Relaxed structures from a DFT study of interstitial H near the interface of HfO2/SiO2 on Si(110)

They can include metastable forms and reference structures, such as a clean host or a free molecule. Learned potentials proposed many of the starting structures, and made any amorphous part.

A periodic cell (H9Hf68O260Si244, net moment 1 μB), relaxed in HSE06:
581
Lattice="10.8885 11.549 0 -10.8885 11.549 0 -0.6497 0.8591 35.8661" pbc="T T T"
Si 2.395 5.852 0.199
Si 2.398 17.399 0.186
Si -2.872 6.001 0.295
Si 1.171 7.906 0.338
Si -4.179 7.976 0.276
Si 6.712 7.975 0.277
Si -8.344 9.859 0.254
Si 2.541 9.856 0.269
Si -2.988 10.039 0.35
Si 7.902 10.038 0.349
Si -2.869 17.548 0.298
Si 1.176 19.454 0.329
Si -4.124 15.513 0.371
Si 6.765 15.511 0.369
Si -4.39 11.932 0.536
Si 6.5 11.93 0.537
Si -2.782 13.599 0.54
Si 8.108 13.597 0.533
Si -8.298 13.684 0.481
Si 2.59 13.683 0.483
Si 1.11 3.938 0.561
Si -9.653 11.772 0.57
Si 1.236 11.771 0.58
Si 1.111 15.487 0.555
Si 3.926 5.962 2.098
Si 3.926 17.51 2.092
Si -5.586 7.906 2.195
Si 5.305 7.906 2.196
Si -7.003 9.797 2.23
Si 3.888 9.796 2.237
Si -1.553 5.978 2.286
Si -0.172 7.916 2.297
Si -1.562 9.854 2.278
Si -5.538 15.616 2.287
Si 5.352 15.617 2.287
Si -1.55 17.528 2.287
Si -0.167 19.465 2.292
Si -1.559 21.401 2.276
Si -1.45 2.096 2.434
Si -5.711 11.753 2.41
Si 5.179 11.752 2.411
Si -1.45 13.647 2.438
Si -6.957 13.726 2.39
Si 3.933 13.726 2.389
Si -0.121 0.169 2.46
Si -0.197 4.054 2.463
Si -0.124 11.719 2.466
Si -0.194 15.604 2.459
Si 2.589 5.987 4.124
Si 2.59 17.535 4.12
Si -2.884 5.995 4.217
Si -4.273 7.892 4.169
Si 1.187 7.891 4.218
Si 6.617 7.892 4.17
Si -8.322 9.793 4.204
Si -2.898 9.808 4.216
Si 2.566 9.793 4.207
Si 7.993 9.807 4.215
Si -4.251 11.733 4.248
Si 6.639 11.732 4.249
Si -4.23 15.621 4.236
Si 6.659 15.62 4.236
Si -2.882 17.544 4.217
Si 1.188 19.439 4.215
Si 1.206 4.089 4.317
Si -9.642 11.732 4.312
Si 1.247 11.733 4.315
Si -8.349 13.706 4.276
Si -2.908 13.668 4.269
Si 2.54 13.706 4.275
Si 7.981 13.667 4.267
Si 1.207 15.638 4.315
Si -1.531 5.987 6.143
Si 3.913 5.978 6.099
Si -5.611 7.89 6.101
Si 5.278 7.89 6.102
Si -6.955 9.812 6.13
Si -1.532 9.809 6.146
Si 3.934 9.812 6.132
Si -5.606 15.611 6.139
Si 5.282 15.611 6.139
Si -1.53 17.535 6.144
Si 3.913 17.527 6.097
Si -1.531 21.358 6.146
Si -1.524 2.128 6.183
Si -0.169 4.067 6.225
Si -0.152 7.893 6.155
Si -5.612 11.747 6.151
Si -0.171 11.741 6.166
Si 5.277 11.747 6.151
Si 10.718 11.741 6.164
Si -6.956 13.685 6.16
Si -1.524 13.677 6.184
Si 3.933 13.684 6.16
Si -0.168 15.615 6.224
Si -0.151 19.441 6.153
Si -2.904 5.983 8.043
Si -4.281 7.889 8.031
Si 6.608 7.889 8.031
Si -9.663 11.744 8.03
Si 1.225 11.744 8.031
Si -2.903 17.532 8.044
Si 1.208 4.051 8.143
Si 2.576 5.965 8.067
Si 1.227 7.904 8.062
Si -8.307 9.823 8.065
Si -2.917 9.808 8.063
Si 2.581 9.823 8.066
Si 7.972 9.808 8.062
Si -4.259 11.753 8.066
Si 6.63 11.752 8.067
Si -8.318 13.681 8.075
Si -2.892 13.679 8.109
Si 2.571 13.681 8.075
Si 7.997 13.679 8.107
Si -4.254 15.601 8.063
Si 1.208 15.599 8.142
Si 6.634 15.6 8.063
Si 2.576 17.514 8.065
Si 1.228 19.452 8.06
Si -1.476 5.998 9.902
Si -0.194 11.729 9.866
Si -1.476 17.546 9.903
Si -0.194 23.278 9.865
Si -1.487 2.123 10.013
Si 3.911 5.932 10.031
Si -5.645 7.886 9.95
Si -0.141 7.918 9.964
Si 5.243 7.886 9.951
Si -6.981 9.826 10.028
Si -1.539 9.817 9.97
Si 3.907 9.826 10.029
Si -5.625 11.753 9.976
Si 5.264 11.753 9.976
Si -6.998 13.686 10.022
Si -1.486 13.672 10.014
Si 3.89 13.686 10.022
Si -5.586 15.578 10.003
Si 5.302 15.578 10.002
Si 3.911 17.481 10.029
Si -0.141 19.467 9.964
Si -1.538 21.366 9.97
Si -0.165 4.072 10.069
Si -0.164 15.621 10.069
Si -9.77 11.732 11.747
Si 1.119 11.732 11.748
Si -2.806 6 11.789
Si -4.189 7.88 11.774
Si 6.7 7.879 11.774
Si -4.224 11.77 11.849
Si 6.665 11.77 11.849
Si -8.524 13.717 11.848
Si 2.364 13.717 11.848
Si -4.036 15.573 11.797
Si 6.852 15.573 11.796
Si -2.805 17.549 11.79
Si 1.239 7.865 11.871
Si -2.86 9.825 11.929
Si 8.028 9.825 11.928
Si 1.239 19.414 11.871
Si 2.54 5.939 11.984
Si -8.375 9.842 11.96
Si 2.513 9.842 11.961
Si -2.787 13.608 11.974
Si 8.101 13.608 11.973
Si 2.541 17.488 11.983
Si 1.026 4.069 12.123
Si 1.026 15.618 12.122
Si -5.518 15.652 13.52
Si 5.37 15.652 13.519
Si -5.742 11.983 13.598
Si 5.147 11.983 13.598
Si -7.054 13.894 13.591
Si 3.835 13.894 13.59
Si -5.51 8.008 13.67
Si 5.378 8.008 13.671
Si -6.798 9.922 13.731
Si 4.091 9.921 13.731
Si -0.14 11.712 13.692
Si -0.14 23.26 13.691
Si -1.615 5.992 13.791
Si 4.069 6.006 13.792
Si -0.086 7.779 13.774
Si -1.405 9.687 13.828
Si -1.614 17.542 13.792
Si 4.069 17.555 13.791
Si -0.086 19.33 13.774
Si -1.406 21.236 13.826
Si -1.674 1.897 14.1
Si -0.454 3.989 14.138
Si -1.674 13.446 14.101
Si -0.453 15.538 14.137
O -9.667 11.861 14.663
O 1.221 11.863 14.663
H -2.603 6.202 14.885
H -5.027 12.229 14.851
H 5.861 12.228 14.852
H -2.605 17.752 14.884
O -4.543 8.339 14.954
O 6.345 8.34 14.956
O -7.595 14.334 15.118
O 3.294 14.334 15.117
O 0.82 7.793 15.178
O -5.256 15.508 15.187
O 5.632 15.509 15.186
O 0.82 19.346 15.178
O 3.51 5.477 15.282
O -2.147 9.332 15.264
O 3.51 17.026 15.281
O -2.146 20.881 15.263
O -7.044 9.702 15.356
O 3.841 9.702 15.355
O -2.646 13.024 15.392
O 8.244 13.026 15.391
O 0.232 4.227 15.646
O 0.234 15.777 15.645
Si -6.778 15.583 15.835
Si 4.11 15.584 15.834
Si -3.621 9.231 15.925
Si 7.269 9.232 15.925
O -4.04 10.792 16.107
O 6.85 10.793 16.106
Si -9.643 11.53 16.231
Si 1.244 11.528 16.23
O 0.422 10.144 16.361
O 0.422 21.696 16.367
Si 0.911 8.615 16.554
Si -3.269 12.135 16.621
Si 7.621 12.136 16.619
Si 0.911 20.167 16.556
Si -7.456 9.901 16.882
Si 3.431 9.9 16.882
O -8.2 11.341 16.916
O 2.686 11.34 16.917
O -10.383 12.691 17.01
O 0.501 12.684 17.012
Si -0.144 4.496 17.183
O 2.404 8.67 17.173
Si -0.142 16.044 17.182
O 2.405 20.221 17.172
O -1.501 5.374 17.346
O -3.705 8.494 17.343
O 7.187 8.495 17.343
O -1.498 16.924 17.346
O -6.838 15.47 17.423
O 4.049 15.471 17.421
O -4.348 12.969 17.521
O 6.541 12.969 17.519
O -2.098 11.654 17.632
O 8.793 11.655 17.63
O -0.062 8.028 17.672
O -0.06 19.576 17.674
O -0.473 3.16 18.023
O 1.041 5.254 17.983
O -0.472 14.708 18.02
O 1.044 16.801 17.983
O -6.377 9.912 18.086
O 4.512 9.91 18.085
Si 0.48 1.928 18.393
Si 0.477 13.475 18.393
O -3.841 5.891 18.637
O -3.838 17.439 18.637
Si -2.253 5.755 18.701
Si -2.25 17.303 18.702
O -8.954 13.866 19.001
O 1.933 13.86 18.999
Si -4.367 13.356 19.102
Si 6.522 13.357 19.1
O -1.909 7.33 19.152
Hf -4.035 7.941 19.173
Si -0.411 8.003 19.225
O -1.907 18.878 19.153
Hf -4.032 19.491 19.173
Si -0.409 19.552 19.228
O -3.58 14.722 19.337
O 7.307 14.723 19.334
Hf -7.234 15.267 19.338
Hf 3.653 15.266 19.336
Hf -1.765 11.137 19.487
Hf 9.126 11.138 19.485
O -0.102 1.015 19.634
Si 1.24 5.541 19.586
Si -6.664 9.486 19.645
Si 4.227 9.487 19.645
O -0.106 12.565 19.635
Si 1.241 17.089 19.586
O -6.114 7.912 19.662
O 4.777 7.913 19.663
O -5.873 13.61 19.745
O 5.014 13.609 19.742
O 2.825 5.566 19.814
O 2.825 17.116 19.815
O -3.168 9.629 19.87
O 7.723 9.629 19.872
O 0.584 6.985 19.974
O -0.513 9.44 19.96
O -3.618 12.169 19.963
O 7.272 12.17 19.96
O 0.584 18.531 19.976
O -0.51 20.991 19.959
O -1.9 4.991 20.084
O -8.151 9.806 20.129
O 2.74 9.806 20.128
O -1.896 16.537 20.083
O 0.566 4.375 20.469
O 0.569 15.918 20.465
O -5.872 16.339 20.498
O 5.014 16.336 20.497
Hf -3.898 4.557 20.718
O -5.648 10.134 20.717
O 5.244 10.137 20.713
Hf -3.896 16.106 20.72
O -4.192 6.726 21.008
O -4.187 18.276 21.007
Hf -9.273 13.012 21.064
Hf 1.613 13.011 21.062
O -7.885 14.498 21.122
O 3.001 14.497 21.12
Hf 4.494 6.65 21.417
Hf 4.49 18.197 21.415
O -1.853 11.29 21.526
O 9.039 11.295 21.523
Hf -3.972 10.765 21.59
Hf 6.919 10.77 21.589
O -7.711 12.033 21.792
O 3.174 12.033 21.792
Hf -0.796 4.674 21.921
Hf -0.793 16.203 21.918
O 3.094 7.973 22.022
O -10.163 11.203 21.982
O 0.723 11.202 21.982
Hf -6.295 13.653 21.974
Hf 4.592 13.654 21.971
O 3.092 19.52 22.019
O -1.345 7.448 22.099
Hf -8.399 10 22.14
Hf 2.487 10 22.138
O -4.498 14.615 22.058
O 6.39 14.615 22.056
O -1.342 19.013 22.097
Hf -0.897 9.434 22.226
Hf -0.893 20.993 22.228
O -2.818 5.034 22.517
O -2.809 16.583 22.513
O -3.098 9.211 22.582
O -5.227 12.007 22.623
O 5.659 12.009 22.618
O -3.098 20.768 22.588
O -1.437 2.894 22.699
O -1.446 14.427 22.695
O 1.017 2.158 22.816
O 3.401 5.584 22.788
Hf -3.158 7.127 22.809
O 1.01 13.711 22.812
O 3.399 17.131 22.787
Hf -3.15 18.68 22.803
O 0.948 8.785 22.936
O 0.951 20.337 22.938
O 0.522 5.557 22.982
O 0.514 17.103 22.977
O -5.284 7.399 23.101
O 5.609 7.401 23.098
Hf -0.75 12.428 23.233
Hf 10.14 12.437 23.234
Hf 1.784 6.982 23.447
Hf 1.78 18.529 23.442
O -7.131 14.445 23.713
O 3.756 14.445 23.71
Hf -3.314 14.451 23.75
Hf 7.577 14.462 23.747
O -7.102 10.019 23.759
O 3.785 10.021 23.756
O -1.098 10.491 23.887
O -2.653 12.525 23.89
O 8.235 12.537 23.877
O -1.094 22.051 23.889
O -4.913 16.233 24.449
O 5.976 16.234 24.453
Hf -6.877 16.391 24.525
Hf 4.011 16.391 24.527
Hf -6.011 8.489 24.623
Hf 4.879 8.493 24.616
O -4.605 10.121 24.629
O 6.279 10.127 24.628
Hf -5.918 11.673 24.574
Hf 4.967 11.679 24.568
Hf -8.975 13.847 24.731
Hf 1.909 13.851 24.725
O -2.558 18.267 24.746
O -2.56 6.722 24.751
O 3.334 7.113 24.828
O -4.838 13.418 24.799
O 6.056 13.419 24.796
O 3.329 18.66 24.826
O -10.689 12.706 25.005
O 0.2 12.698 25.002
O 3.129 12.33 25.245
O 2.089 4.279 25.263
O -7.755 12.327 25.253
O 2.087 15.831 25.26
O 0.687 18.357 25.349
O 0.688 6.802 25.357
Hf -2.608 10.537 25.411
Hf 8.274 10.538 25.406
O -2.943 3.522 25.648
O -2.942 15.068 25.645
Hf -3.745 5.446 26.018
O -5.028 7.085 26
O -1.195 9.2 25.994
Hf -3.744 16.996 26.007
O -5.026 18.635 25.995
O -1.211 20.745 25.985
Hf -1.091 7.325 26.112
Hf -1.092 18.873 26.11
O -1.983 12.017 26.478
O 8.903 12.02 26.466
O 3.893 5.413 26.649
O -6.384 9.226 26.596
O 4.502 9.228 26.588
O -5.636 11.805 26.636
O 5.243 11.809 26.629
O 3.892 16.964 26.649
Hf -4.451 13.899 26.742
Hf 6.439 13.903 26.738
Hf 1.754 5.677 26.799
Hf 1.757 17.239 26.793
O -9.285 13.602 26.882
O 1.599 13.607 26.872
Hf -10.982 12.076 27.047
Hf -0.087 12.072 27.05
O -3.527 9.855 27.076
O 7.356 9.868 27.078
O -6.483 14.115 27.203
O 4.406 14.128 27.171
O -2.302 6.134 27.325
O -2.305 17.684 27.321
O -9.154 10.838 27.374
O 1.737 10.842 27.373
Hf -7.636 12.351 27.408
Hf 3.257 12.365 27.396
O -4.661 15.828 27.404
O 6.225 15.828 27.414
Hf -6.43 7.333 27.465
Hf 4.455 7.337 27.455
O 0.147 4.678 27.573
O 2.442 7.544 27.597
O 0.144 16.23 27.56
O 2.446 19.101 27.601
Hf -5.175 10.203 27.915
Hf 5.704 10.21 27.909
O -0.127 7.42 27.977
O -0.124 18.968 27.972
Hf 1.117 9.036 28.266
Hf 1.117 20.592 28.27
Hf -6.489 15.737 28.426
Hf 4.386 15.725 28.43
O -0.421 1.766 28.477
O 2.461 4.558 28.47
O -0.49 10.457 28.496
O -4.061 13.197 28.514
O 6.824 13.181 28.506
O -0.401 13.304 28.491
O 2.455 16.138 28.471
O -0.495 22.009 28.485
Hf 1.039 3.052 28.698
Hf 1.039 14.621 28.68
O -5.539 8.498 28.938
O 5.334 8.507 28.932
Hf -1.117 5.68 28.981
O -6.601 11.436 29.011
O 4.284 11.447 29.003
Hf -1.121 17.23 28.975
O -5.988 17.616 29.027
O 4.894 17.606 29.034
O 2.679 13.456 29.231
O -8.255 13.384 29.262
O -2.63 4.63 29.734
O -2.848 11.302 29.655
O 8.053 11.306 29.673
O -2.631 16.172 29.727
Si -1.387 10.645 29.843
Si -1.369 22.207 29.846
Si -3.578 12.713 29.963
Si 7.306 12.712 29.961
O 0.196 4.344 30.137
O 1.734 8.916 30.072
O 0.192 15.896 30.128
O 1.739 20.507 30.076
H 1.883 11.391 30.172
O -1.692 9.181 30.348
O -6.213 14.846 30.326
O 4.688 14.846 30.332
O -1.657 20.745 30.369
O -1.158 6.755 30.642
Hf -5.534 7.219 30.639
Hf 5.358 7.229 30.632
Hf -6.787 12.689 30.587
Hf 4.094 12.688 30.59
O -2.555 13.744 30.636
O 8.321 13.752 30.635
O -1.164 18.307 30.633
O -0.501 11.482 30.896
O -4.862 12.46 30.9
O 6.018 12.455 30.892
O -0.461 23.053 30.872
O -3.67 19.126 31.029
Si -2.719 3.753 31.076
O -3.672 7.551 31.053
Si -2.717 15.296 31.07
Si -2.112 7.906 31.215
Si -2.108 19.465 31.211
O -6.904 8.392 31.378
O 3.99 8.396 31.381
Si 2.398 8.486 31.5
Si 2.393 20.036 31.496
O 0.42 13.867 31.633
O 0.427 2.323 31.653
Si 0.052 3.905 31.708
Si 0.05 15.45 31.698
Si -5.697 15.601 31.72
Si 5.194 15.602 31.727
O -6.051 17.148 31.703
O 4.828 17.146 31.713
O 1.796 7.052 31.941
O -4.1 15.456 31.877
O 6.791 15.468 31.889
O 1.787 18.597 31.919
O -1.499 4.089 32.11
O -7.594 11.783 32.128
Si -11.108 12.455 32.137
Si -0.224 12.455 32.138
O -1.498 15.639 32.104
O 3.343 11.813 32.186
O 2.006 9.544 32.64
O 1.1 4.667 32.668
O 1.102 16.21 32.657
O 1.997 21.068 32.66
O -1.89 8.328 32.761
O -6.457 14.671 32.833
O 4.433 14.67 32.836
O -1.904 19.865 32.765
O 9.286 12.662 32.943
O -1.599 12.675 32.952
Si -8.606 11.031 33.139
Si 2.297 11.046 33.149
O -10.024 11.79 33.114
O 0.877 11.805 33.105
Si 1.285 6.197 33.199
Si 1.285 17.744 33.183
O -0.183 6.618 33.691
O -0.183 18.161 33.679
Si -1.31 7.679 34.097
Si -1.31 19.219 34.095
O 2.268 6.408 34.492
Si -1.921 12.703 34.525
Si 8.966 12.701 34.517
Si -6.526 14.62 34.46
Si 4.36 14.617 34.462
O 2.267 17.957 34.476
O -8.144 10.935 34.703
O 2.737 10.927 34.716
O -2.477 6.896 34.893
O -2.715 11.338 34.911
O 8.178 11.335 34.912
O 8.151 14.041 34.941
O -8.067 14.627 34.946
O 2.819 14.622 34.946
O -2.469 18.434 34.9
H -5.729 8.804 34.951
O -0.631 8.828 35.011
H 5.163 8.802 34.951
O -5.845 13.253 35.014
O 5.041 13.25 35.018
O -2.731 14.045 34.951
O -5.764 15.966 34.968
O 5.12 15.964 34.972
O -0.628 20.371 35.005
O -0.506 1.25 35.244
H -0.485 4.624 35.29
O -0.503 12.786 35.251
H -0.484 16.169 35.285
